Relaxed structures from a DFT study of these cases:
- tetrakis(dimethylamido)hafnium adsorbed on a full inhibitor layer of 1,2,4-triazole (bound by triazole + OH* → C2H2N3* + H2O; 3.4 per nm²) on amorphous SiO2 with 4.1 OH per nm²
- the reaction [C2H2N3]* + Hf(NMe2)4 → NMe2* + [C2H2N3]Hf(NMe2)3 (Hf(NMe2)4 = tetrakis(dimethylamido)hafnium) at a full inhibitor layer of 1,2,4-triazole (bound by triazole + OH* → C2H2N3* + H2O; 3.4 per nm²) on amorphous SiO2 with 4.1 OH per nm²
- the reaction O-H* + Hf(NMe2)4 → O-Hf(NMe2)3* + HNMe2 (Hf(NMe2)4 = tetrakis(dimethylamido)hafnium) at a full inhibitor layer of 1,2,4-triazole (bound by triazole + OH* → C2H2N3* + H2O; 3.4 per nm²) on amorphous SiO2 with 4.1 OH per nm²
- tetrakis(dimethylamido)hafnium adsorbed on a full inhibitor layer of 1,2,4-triazole (bound by triazole + OH* → C2H2N3* + H2O; 3.4 per nm²), less one molecule per cell, on amorphous SiO2 with 4.1 OH per nm²
- the reaction O-H* + Hf(NMe2)4 → O-Hf(NMe2)3* + HNMe2 (Hf(NMe2)4 = tetrakis(dimethylamido)hafnium) at a full inhibitor layer of 1,2,4-triazole (bound by triazole + OH* → C2H2N3* + H2O; 3.4 per nm²), less one molecule per cell, on amorphous SiO2 with 4.1 OH per nm²
- the reaction [C2H2N3]* + Hf(NMe2)4 → NMe2* + [C2H2N3]Hf(NMe2)3 (Hf(NMe2)4 = tetrakis(dimethylamido)hafnium) at a full inhibitor layer of 1,2,4-triazole (bound by triazole + OH* → C2H2N3* + H2O; 3.4 per nm²), less one molecule per cell, on amorphous SiO2 with 4.1 OH per nm²

They can include metastable forms and reference structures, such as a clean host or a free molecule. Learned potentials proposed many of the starting structures, and made any amorphous part.

A slab (C16H40HfN16O56Si29), relaxed in r2SCAN+rVV10 with the first 34 atoms held:
158
Lattice="12.0481 0 0 -0.1842 12.0409 0 0 0 30" pbc="T T F"
H 6.495 8.504 6
H 1.397 2.37 6.221
H 5.891 4.253 6.189
H 11.44 11.547 6.236
O 0.269 11.591 6.618
O 0.771 2.226 6.933
O 8.161 3.645 7.092
H 10.633 4.226 7.212
Si 6.606 3.958 7.436
Si 6.571 8.685 7.449
Si 0.771 0.764 7.654
O 7.192 10.182 7.744
H 2.94 4.14 7.884
Si 9.444 3.98 8.027
O 5.941 2.668 8.148
O 7.549 7.546 8.092
O 5.076 8.57 8.086
O 2.237 0.405 8.21
O 6.488 5.182 8.481
O 9.145 0.083 8.704
O 11.695 0.874 8.784
O 9.067 5.368 8.81
O 3.884 10.753 8.875
O 9.703 2.679 8.951
Si 7.654 6.183 8.968
Si 7.948 10.878 9.001
Si 3.326 0.06 9.346
Si 10.2 1.178 9.301
Si 4.285 9.267 9.312
O 8.806 9.659 9.647
O 2.968 8.441 9.835
O 6.863 11.426 10.101
O 5.329 9.28 10.562
O 2.308 11.819 10.685
Si 3.007 4.301 9.332
O 3.04 5.897 9.461
O 4.476 1.156 9.659
Si 5.356 2.512 9.655
O 4.366 3.73 9.996
O 1.78 3.634 10.159
O 7.32 6.455 10.525
Si 2.866 7.024 10.572
O 6.551 2.624 10.75
O 10.323 1.09 10.907
Si 9.207 9.461 11.208
O 1.417 6.795 11.265
O 10.7 9.993 11.421
O 11.726 3.261 11.583
O 4.135 7.041 11.594
Si 1.293 3.33 11.679
O 9.02 7.956 11.747
Si 7.115 11.471 11.713
O 9.041 3.15 11.788
Si 10.454 2.338 11.949
Si 4.987 8.4 11.929
Si 7.586 2.455 11.975
Si 7.689 7.049 11.981
Si 1.987 0.315 12.117
O 7.89 0.87 12.107
O 8.197 10.358 12.09
O 1.982 1.948 12.206
O 0.292 11.866 12.282
O 6.421 7.941 12.527
O 1.688 4.594 12.656
Si 1.167 6.14 12.727
Si 11.413 10.636 12.719
O 5.897 11.22 12.763
O 4.006 9.257 12.896
O 8.03 5.895 13.04
O 2.714 11.622 13.234
O 11.682 6.159 13.286
O 0.274 9.41 13.26
O 10.744 1.779 13.43
O 6.984 2.869 13.428
O 1.894 7.206 13.73
O 10.296 11.253 13.723
Si 3.321 10.3 13.941
Si 1.117 8.534 14.318
Si 10.18 0.642 14.437
Si 5.874 11.347 14.397
O 9.127 4.103 14.62
Si 8.523 5.607 14.568
O 6.24 0.815 14.828
Si 7.334 2.007 14.77
Si 11.305 6.552 14.831
O 8.74 1.238 14.862
O 2.262 9.509 14.881
O 4.472 10.802 14.939
O 9.73 6.655 14.958
H 9.976 3.921 15.084
N 6.975 10.261 15.228
O 0.007 7.906 15.333
H 5.24 4.075 15.486
N 8.289 10.489 15.535
O 7.331 5.867 15.607
H 5.64 8.627 15.627
C 6.629 9.048 15.719
N 11.721 3.988 15.775
N -0.03 5.33 15.878
N 11.015 0.534 15.958
N -0.036 11.871 16.023
H 3.314 2.315 16.14
H 3.988 5.723 16.081
H 7.429 6.72 16.097
N 6.912 2.941 16.169
C 8.645 9.4 16.178
C 5.78 3.661 16.321
N 7.65 8.479 16.318
H 3.567 7.408 16.403
C 0.647 3.409 16.452
H 0.726 2.342 16.584
C 1.1 5.46 16.603
H 9.645 9.265 16.561
H 2.865 0.704 16.713
C 4.081 6.519 16.827
H 4.534 1.248 16.858
C 3.484 1.588 16.942
H 1.56 6.397 16.869
H 5.152 6.778 16.894
N 1.552 4.28 16.974
C 10.599 0.795 17.227
C 0.171 11.779 17.323
H 9.68 1.325 17.442
N 7.348 2.544 17.414
N 5.468 3.78 17.592
H 1.04 11.279 17.722
N 11.452 0.314 18.104
N 3.529 6.129 18.091
N 3.186 2.15 18.229
C 6.459 3.079 18.221
H 2.724 8.04 18.555
Hf 3.277 4.168 18.844
C 3.415 7.277 18.962
H 2.769 0.269 19.116
H 0.674 2.546 19.114
H 4.384 7.785 19.116
H 4.438 0.819 19.334
C 3.39 1.167 19.271
H 6.496 2.97 19.293
H 5.803 5.758 19.496
H 11.62 3.868 19.566
C 0.471 3.302 19.872
H 3.039 6.988 19.945
N 1.619 4.162 20.063
H 3.117 1.576 20.247
N 4.567 4.352 20.451
C 5.684 5.273 20.467
H 6.636 4.771 20.714
H 0.206 2.772 20.8
H 0.599 5.761 21.022
C 1.415 5.04 21.195
H 5.549 6.061 21.225
H 2.323 5.602 21.416
C 4.44 3.703 21.738
H 3.536 3.094 21.778
H 5.301 3.051 21.959
H 1.149 4.471 22.1
H 4.383 4.437 22.558

A slab (C16H40HfN16O56Si29), relaxed in r2SCAN+rVV10 with the first 34 atoms held:
158
Lattice="12.0481 0 0 -0.1842 12.0409 0 0 0 30" pbc="T T F"
H 6.495 8.504 6
H 1.397 2.37 6.221
H 5.891 4.253 6.189
H 11.44 11.547 6.235
O 0.269 11.591 6.618
O 0.771 2.226 6.933
O 8.161 3.645 7.092
H 10.633 4.226 7.212
Si 6.606 3.958 7.436
Si 6.571 8.685 7.449
Si 0.771 0.764 7.654
O 7.192 10.182 7.744
H 2.94 4.14 7.884
Si 9.444 3.98 8.027
O 5.941 2.668 8.148
O 7.549 7.546 8.092
O 5.076 8.57 8.086
O 2.237 0.405 8.21
O 6.488 5.182 8.481
O 9.145 0.083 8.704
O 11.695 0.874 8.784
O 9.067 5.368 8.81
O 3.884 10.753 8.875
O 9.703 2.679 8.951
Si 7.654 6.183 8.968
Si 7.948 10.878 9.001
Si 3.326 0.06 9.346
Si 10.2 1.178 9.301
Si 4.285 9.267 9.312
O 8.806 9.659 9.647
O 2.968 8.441 9.835
O 6.863 11.426 10.101
O 5.329 9.28 10.562
O 2.308 11.819 10.685
Si 3.003 4.306 9.33
O 3.008 5.9 9.473
O 4.473 1.164 9.663
Si 5.355 2.521 9.662
O 4.369 3.747 9.987
O 1.787 3.617 10.151
O 7.335 6.434 10.544
Si 2.847 7.029 10.586
O 6.526 2.653 10.792
O 10.326 1.097 10.905
Si 9.225 9.432 11.195
O 1.409 6.796 11.307
O 10.738 9.918 11.385
O 11.728 3.287 11.559
O 4.132 7.045 11.592
Si 1.296 3.332 11.671
Si 7.14 11.456 11.709
O 9.041 3.165 11.771
O 8.992 7.945 11.771
Si 10.458 2.364 11.921
Si 4.961 8.422 11.919
Si 7.594 2.46 11.991
Si 7.643 7.053 12.015
Si 1.991 0.316 12.117
O 7.877 0.871 12.077
O 8.27 10.389 12.072
O 1.967 1.945 12.206
O 0.298 11.844 12.238
O 6.408 8.021 12.5
O 1.712 4.582 12.652
Si 11.47 10.576 12.664
Si 1.176 6.121 12.771
O 3.949 9.279 12.847
O 5.962 11.134 12.783
O 7.822 5.995 13.201
O 0.372 9.375 13.174
O 2.727 11.648 13.245
O 10.764 1.793 13.397
O 11.72 6.102 13.389
O 7.106 2.811 13.505
O 10.364 11.174 13.698
O 1.927 7.187 13.757
Si 3.329 10.313 13.933
H 4.437 6.502 14.073
H 8.233 8.997 14.17
Si 1.152 8.53 14.304
Si 10.305 0.593 14.36
Si 5.913 11.306 14.41
Si 7.431 1.807 14.749
O 9.068 4.319 14.699
Si 8.41 5.813 14.745
O 6.159 0.822 14.776
O 8.781 0.931 14.754
O 9.671 6.883 14.813
Si 11.23 6.646 14.859
H 5.701 7.462 14.887
O 2.275 9.523 14.884
O 4.51 10.751 14.926
C 4.726 6.994 15.006
C 8.134 9.541 15.093
H 3.98 7.75 15.228
H 9.811 4.107 15.307
O 0.018 7.971 15.312
N 7.19 10.496 15.281
H 2.91 5.13 15.629
N 0.497 0.103 15.682
N 11.247 0.538 15.823
H 5.349 5.273 15.768
O 7.419 6.138 15.929
N 11.723 5.537 16.137
N 4.784 6.038 16.119
N 11.396 4.206 16.176
N 8.892 9.409 16.155
N 7.391 2.587 16.303
H 5.409 3.358 16.376
C 3.455 5.548 16.486
N 7.346 11.005 16.557
C 6.411 3.366 16.779
H 2.886 6.387 16.885
H 4.191 8.655 16.899
C 0.694 11.967 16.931
C 8.362 10.312 17.02
C 10.945 0.564 17.142
N 8.518 2.784 17.054
H 1.69 11.628 17.175
C 11.946 3.793 17.304
H 3.532 4.807 17.281
C 0.381 5.822 17.259
H 4.967 10.185 17.325
H 9.393 7.135 17.39
H 9.98 0.889 17.499
H 0.723 6.819 17.485
H 11.876 2.769 17.635
C 4.708 9.186 17.697
N 6.849 4.097 17.78
N 11.979 0.197 17.868
C 8.143 3.691 17.923
Hf 6.429 6.5 17.882
N 0.55 4.753 18.004
H 8.737 10.457 18.021
N 5.887 8.48 18.152
C 9.454 6.902 18.453
H 3.983 9.339 18.515
H 10.182 6.088 18.606
H 8.8 4.092 18.677
N 8.155 6.556 18.987
H 9.873 7.788 18.959
H 3.775 7.45 19.12
H 6.493 10.278 19.088
N 5.095 5.815 19.321
C 6.403 9.205 19.307
H 2.994 5.924 19.569
H 7.379 8.825 19.606
C 3.897 6.542 19.705
H 4.31 3.887 19.779
H 6.061 4.056 19.996
C 5.113 4.58 20.085
H 5.721 9.113 20.168
C 8.25 6.291 20.407
H 8.931 5.45 20.625
H 7.271 6.062 20.825
H 3.919 6.829 20.768
H 8.657 7.16 20.949
H 4.948 4.79 21.152

A slab (C14H33HfN15O56Si29), relaxed in r2SCAN+rVV10 with the first 34 atoms held:
148
Lattice="12.0481 0 0 -0.1842 12.0409 0 0 0 30" pbc="T T F"
H 6.495 8.504 6
H 1.397 2.37 6.221
H 5.891 4.253 6.189
H 11.44 11.547 6.235
O 0.269 11.591 6.618
O 0.771 2.226 6.933
O 8.161 3.645 7.092
H 10.633 4.226 7.212
Si 6.606 3.958 7.436
Si 6.571 8.685 7.449
Si 0.771 0.764 7.654
O 7.192 10.182 7.744
H 2.94 4.14 7.884
Si 9.444 3.98 8.027
O 5.941 2.668 8.148
O 7.549 7.546 8.092
O 5.076 8.57 8.086
O 2.237 0.405 8.21
O 6.488 5.182 8.481
O 9.145 0.083 8.704
O 11.695 0.874 8.784
O 9.067 5.368 8.81
O 3.884 10.753 8.875
O 9.703 2.679 8.951
Si 7.654 6.183 8.968
Si 7.948 10.878 9.001
Si 3.326 0.06 9.346
Si 10.2 1.178 9.301
Si 4.285 9.267 9.312
O 8.806 9.659 9.647
O 2.968 8.441 9.835
O 6.863 11.426 10.101
O 5.329 9.28 10.562
O 2.308 11.819 10.685
Si 3.002 4.306 9.331
O 2.993 5.9 9.481
O 4.472 1.166 9.663
Si 5.354 2.523 9.661
O 4.371 3.751 9.984
O 1.791 3.604 10.149
O 7.314 6.455 10.526
Si 2.843 7.03 10.594
O 6.53 2.655 10.783
O 10.326 1.102 10.906
Si 9.23 9.451 11.196
O 1.409 6.796 11.328
O 10.738 9.937 11.416
O 11.732 3.293 11.556
O 4.131 7.044 11.594
Si 1.303 3.326 11.671
Si 7.137 11.467 11.709
O 9.04 3.172 11.778
O 8.995 7.96 11.753
Si 10.459 2.373 11.917
Si 4.966 8.414 11.925
Si 7.588 2.471 11.992
Si 7.65 7.067 11.981
Si 1.996 0.306 12.125
O 7.873 0.881 12.087
O 8.264 10.397 12.072
O 1.963 1.935 12.207
O 0.308 11.828 12.277
O 6.408 7.993 12.519
O 1.729 4.574 12.65
Si 11.45 10.586 12.715
Si 1.203 6.114 12.796
O 5.958 11.14 12.779
O 3.967 9.269 12.867
O 7.917 5.953 13.094
O 2.744 11.637 13.242
O 0.309 9.366 13.263
O 10.76 1.82 13.4
O 7.079 2.846 13.491
O 11.759 6.062 13.454
O 10.328 11.22 13.716
O 1.953 7.197 13.762
Si 3.343 10.307 13.945
H 8.192 8.994 14.173
Si 1.164 8.518 14.342
Si 10.275 0.643 14.379
Si 5.916 11.33 14.404
Si 8.387 5.845 14.66
O 6.152 0.845 14.756
O 8.767 1.037 14.792
Si 7.389 1.874 14.765
O 9.692 6.834 14.845
O 8.912 4.323 14.85
Si 11.257 6.607 14.918
O 2.283 9.528 14.896
O 4.523 10.761 14.933
C 8.123 9.554 15.089
N 7.21 10.538 15.272
H 4.397 6.551 15.353
O 0.066 7.913 15.372
H 9.655 4.175 15.496
N 0.471 0.139 15.7
O 7.258 6.351 15.664
N 11.225 0.586 15.834
H 3.241 5.291 15.814
N 8.89 9.415 16.145
H 5.436 3.799 16.181
N 11.668 5.509 16.238
C 3.78 6.184 16.181
N 7.251 2.663 16.316
N 11.058 4.3 16.446
H 3.014 6.957 16.373
N 7.392 11.058 16.541
H 4.558 8.653 16.571
C 6.339 3.555 16.719
C 8.394 10.346 17.002
C 0.67 12.033 16.953
C 10.926 0.648 17.152
N 8.283 2.638 17.222
H 1.664 11.693 17.202
C 0.419 5.751 17.308
N 4.581 5.89 17.338
H 0.999 6.654 17.4
H 4.957 10.146 17.413
H 9.956 0.976 17.496
Hf 6.525 6.534 17.54
C 4.825 9.065 17.545
C 11.539 3.907 17.611
H 9.193 7.468 17.702
N 6.732 4.14 17.839
N 11.959 0.292 17.886
H 8.786 10.497 17.996
H 11.253 2.971 18.061
C 7.924 3.534 18.106
H 3.318 4.369 18.106
N 6.033 8.458 18.07
N 0.368 4.767 18.178
H 3.962 8.917 18.218
C 3.818 5.302 18.412
C 9.194 7.049 18.716
H 3.03 5.971 18.79
H 10.045 6.352 18.794
H 8.527 3.775 18.965
N 7.94 6.392 19.015
H 6.546 10.234 19.093
H 4.468 5.06 19.258
C 6.424 9.157 19.278
H 9.407 7.886 19.402
H 7.358 8.764 19.676
H 5.657 9.061 20.065
C 7.891 5.877 20.357
H 6.98 5.293 20.516
H 8.753 5.229 20.589
H 7.903 6.682 21.109

A slab (C16H40HfN16O56Si29), relaxed in r2SCAN+rVV10 with the first 34 atoms held:
158
Lattice="12.0481 0 0 -0.1842 12.0409 0 0 0 30" pbc="T T F"
H 6.495 8.504 6
H 1.397 2.37 6.221
H 5.891 4.253 6.189
H 11.44 11.547 6.236
O 0.269 11.591 6.618
O 0.771 2.226 6.933
O 8.161 3.645 7.092
H 10.633 4.226 7.212
Si 6.606 3.958 7.436
Si 6.571 8.685 7.449
Si 0.771 0.764 7.654
O 7.192 10.182 7.744
H 2.94 4.14 7.884
Si 9.444 3.98 8.027
O 5.941 2.668 8.148
O 7.549 7.546 8.092
O 5.076 8.57 8.086
O 2.237 0.405 8.21
O 6.488 5.182 8.481
O 9.145 0.083 8.704
O 11.695 0.874 8.784
O 9.067 5.368 8.81
O 3.884 10.753 8.875
O 9.703 2.679 8.951
Si 7.654 6.183 8.968
Si 7.948 10.878 9.001
Si 3.326 0.06 9.346
Si 10.2 1.178 9.301
Si 4.285 9.267 9.312
O 8.806 9.659 9.647
O 2.968 8.441 9.835
O 6.863 11.426 10.101
O 5.329 9.28 10.562
O 2.308 11.819 10.685
Si 3.018 4.297 9.334
O 3.055 5.893 9.472
O 4.477 1.155 9.659
Si 5.369 2.506 9.667
O 4.375 3.726 9.996
O 1.788 3.634 10.163
O 7.294 6.469 10.513
Si 2.874 7.025 10.575
O 6.54 2.607 10.795
O 10.343 1.092 10.904
Si 9.202 9.442 11.2
O 1.427 6.792 11.276
O 10.712 9.939 11.375
O 11.722 3.275 11.587
O 4.13 7.056 11.611
Si 1.289 3.327 11.676
O 9.012 7.938 11.741
Si 7.124 11.469 11.719
O 9.041 3.139 11.798
Si 10.456 2.337 11.949
Si 4.984 8.416 11.935
Si 7.591 2.432 12.022
Si 7.665 7.056 11.967
Si 1.978 0.311 12.111
O 7.939 0.852 12.085
O 8.186 10.33 12.083
O 1.961 1.94 12.209
O 0.292 11.833 12.246
O 6.416 7.959 12.532
O 1.695 4.581 12.664
Si 1.183 6.126 12.73
Si 11.429 10.589 12.663
O 5.92 11.266 12.801
O 4.018 9.281 12.907
O 7.972 5.887 13.013
O 0.295 9.366 13.209
O 2.704 11.632 13.234
O 11.693 6.145 13.281
O 10.783 1.75 13.421
O 7.036 2.804 13.496
O 10.278 11.192 13.632
O 1.909 7.179 13.751
Si 3.323 10.32 13.946
Si 1.133 8.524 14.297
Si 10.204 0.573 14.367
Si 5.866 11.399 14.436
O 9.224 4.157 14.484
Si 8.513 5.604 14.516
O 8.777 1.121 14.832
Si 11.261 6.585 14.788
O 6.233 0.85 14.925
Si 7.403 1.995 14.893
O 9.687 6.715 14.89
O 2.254 9.517 14.868
O 4.449 10.857 14.952
H 9.976 3.976 15.096
O 0.002 7.911 15.309
N 6.926 10.264 15.271
N 8.274 10.394 15.48
O 7.359 5.816 15.611
N 0.092 11.73 15.724
H 3.922 1.664 15.83
H 2.751 2.987 15.798
H 4.741 6.183 15.758
H 5.497 8.755 15.828
C 6.526 9.083 15.8
N 11.115 0.33 15.853
N 11.888 5.371 15.926
H 2.202 1.308 15.955
H 5.304 3.333 16.039
N 11.445 4.076 16.005
H 7.403 6.703 16.054
C 8.594 9.285 16.104
C 2.978 2.024 16.262
N 7.327 2.835 16.333
N 7.548 8.44 16.326
H 9.606 9.08 16.415
C 4.21 6.379 16.679
C 6.062 3.353 16.822
C 0.875 5.512 16.769
H 9.351 2.672 16.852
C 0.186 3.524 16.897
H 1.412 6.437 16.899
C 0.323 11.281 16.941
C 10.701 0.183 17.137
H 6.187 4.39 17.128
N 3.911 7.604 17.144
H 0.112 2.491 17.196
C 8.42 3.077 17.242
H 1.22 10.73 17.175
H 8.562 4.153 17.409
N 1.118 4.375 17.396
H 9.751 0.555 17.487
N 3.81 5.405 17.489
N 3.07 2.146 17.704
H 5.689 2.772 17.674
H 4.62 0.71 17.922
N 11.402 11.563 17.853
H 2.981 0.058 18.048
H 8.224 2.613 18.219
C 3.605 0.93 18.29
C 3.297 7.334 18.308
N 3.208 6.029 18.555
Hf 2.938 3.804 18.893
H 2.917 8.084 18.985
H 0.769 1.5 19.307
H 5.705 5.205 19.293
H 3.652 1.006 19.379
H 11.538 2.595 19.872
H 6.626 3.873 20.004
C 0.497 2.202 20.096
C 5.734 4.507 20.13
N 1.483 3.25 20.21
N 4.521 3.717 20.204
H 0.407 1.631 21.032
H 5.885 5.09 21.051
H 5.389 2.114 21.286
C 1.226 4.11 21.349
H 0.252 4.618 21.276
C 4.57 2.847 21.363
H 2.001 4.879 21.435
H 3.633 2.299 21.474
H 4.742 3.42 22.287
H 1.225 3.539 22.29

A slab (C8H20N10O56Si29), relaxed in r2SCAN+rVV10 with the first 34 atoms held:
123
Lattice="12.0481 0 0 -0.1842 12.0409 0 0 0 30" pbc="T T F"
H 6.495 8.504 6
H 1.397 2.37 6.221
H 5.891 4.253 6.189
H 11.44 11.547 6.235
O 0.269 11.591 6.618
O 0.771 2.226 6.933
O 8.161 3.645 7.092
H 10.633 4.226 7.212
Si 6.606 3.958 7.436
Si 6.571 8.685 7.449
Si 0.771 0.764 7.654
O 7.192 10.182 7.744
H 2.94 4.14 7.884
Si 9.444 3.98 8.027
O 5.941 2.668 8.148
O 7.549 7.546 8.092
O 5.076 8.57 8.086
O 2.237 0.405 8.21
O 6.488 5.182 8.481
O 9.145 0.083 8.704
O 11.695 0.874 8.784
O 9.067 5.368 8.81
O 3.884 10.753 8.875
O 9.703 2.679 8.951
Si 7.654 6.183 8.968
Si 7.948 10.878 9.001
Si 3.326 0.06 9.346
Si 10.2 1.178 9.301
Si 4.285 9.267 9.312
O 8.806 9.659 9.647
O 2.968 8.441 9.835
O 6.863 11.426 10.101
O 5.329 9.28 10.562
O 2.308 11.819 10.685
Si 3.016 4.297 9.33
O 3.038 5.894 9.464
O 4.474 1.157 9.657
Si 5.365 2.509 9.664
O 4.376 3.733 9.992
O 1.789 3.625 10.152
O 7.308 6.457 10.52
Si 2.862 7.023 10.571
O 6.535 2.603 10.79
O 10.334 1.1 10.904
Si 9.193 9.452 11.208
O 1.414 6.797 11.271
O 10.688 9.974 11.423
O 11.718 3.289 11.558
O 4.128 7.043 11.596
Si 1.286 3.33 11.666
O 9.012 7.946 11.743
Si 7.118 11.477 11.714
O 9.027 3.155 11.782
Si 10.447 2.363 11.929
Si 4.986 8.398 11.923
Si 7.583 2.439 12.019
Si 7.679 7.044 11.976
Si 1.972 0.314 12.111
O 7.93 0.857 12.097
O 8.176 10.338 12.094
O 1.957 1.943 12.201
O 0.281 11.85 12.258
O 6.416 7.938 12.528
O 1.693 4.587 12.646
Si 1.174 6.13 12.729
Si 11.405 10.629 12.71
O 5.895 11.259 12.768
O 4.019 9.259 12.901
O 8.016 5.892 13.031
O 2.701 11.616 13.226
O 11.698 6.141 13.312
O 0.269 9.41 13.269
O 10.768 1.8 13.404
O 7.024 2.821 13.486
O 1.908 7.199 13.729
O 10.289 11.247 13.721
Si 3.326 10.307 13.93
Si 1.126 8.526 14.307
Si 10.211 0.665 14.4
Si 5.874 11.39 14.401
Si 8.524 5.593 14.548
O 9.201 4.126 14.556
Si 11.295 6.551 14.843
O 6.24 0.834 14.887
O 8.774 1.189 14.874
Si 7.37 2.022 14.895
O 9.717 6.673 14.949
O 2.271 9.503 14.874
O 4.469 10.825 14.933
H 9.948 3.98 15.19
N 6.97 10.259 15.208
O 0.027 7.897 15.334
H 5.661 8.567 15.348
O 7.341 5.818 15.611
C 6.613 9.012 15.588
N 0.47 0.306 15.711
N 8.236 10.499 15.677
N 11.181 0.568 15.859
H 5.078 3.024 15.924
N 11.95 5.357 15.965
N 11.409 4.111 16.146
H 7.411 6.697 16.059
N 7.139 2.851 16.327
N 7.574 8.432 16.272
C 8.548 9.383 16.296
C 5.797 3.266 16.709
C 1.005 5.441 16.751
H 1.616 6.328 16.796
H 9.503 9.247 16.78
C 0.846 0.005 16.94
H 5.765 4.346 16.873
H 9.127 2.808 16.992
C 0.168 3.55 17.026
C 10.848 0.374 17.156
H 1.687 11.801 17.173
C 8.152 3.181 17.303
H 0.004 2.554 17.404
N 1.2 4.331 17.426
H 8.232 4.265 17.44
H 9.838 0.486 17.517
H 5.477 2.754 17.625
N 11.902 0.032 17.869
H 7.909 2.732 18.274

A molecule (C8H20HfN6), relaxed in r2SCAN+rVV10:
35
C8H20HfN6
C 1.925 2.903 -1.284
N 2.078 3.875 -0.376
C 1.484 3.362 0.708
N 0.99 2.143 0.507
N 1.281 1.841 -0.808
H 2.282 2.957 -2.301
H 1.405 3.869 1.657
Hf 0.102 0.144 0.033
C 1.677 -2.508 0.733
N 1.157 -1.206 1.085
C 1.487 -0.831 2.449
H 1.277 -3.29 1.393
H 1.404 -2.757 -0.293
H 2.773 -2.541 0.818
H 1.08 0.157 2.693
H 2.574 -0.786 2.609
H 1.073 -1.545 3.174
C -2.37 -0.378 1.976
N -1.729 0.274 0.859
C -2.567 1.284 0.242
H -1.702 -1.121 2.414
H -3.291 -0.892 1.666
H -2.648 0.34 2.762
H -2.048 1.76 -0.601
H -3.496 0.854 -0.159
H -2.841 2.082 0.946
C -1.502 -1.339 -2.215
N -0.256 -0.775 -1.741
C 0.769 -0.832 -2.765
H -1.874 -0.812 -3.107
H -1.382 -2.396 -2.495
H -2.267 -1.282 -1.44
H 1.711 -0.414 -2.4
H 0.965 -1.869 -3.076
H 0.481 -0.27 -3.666
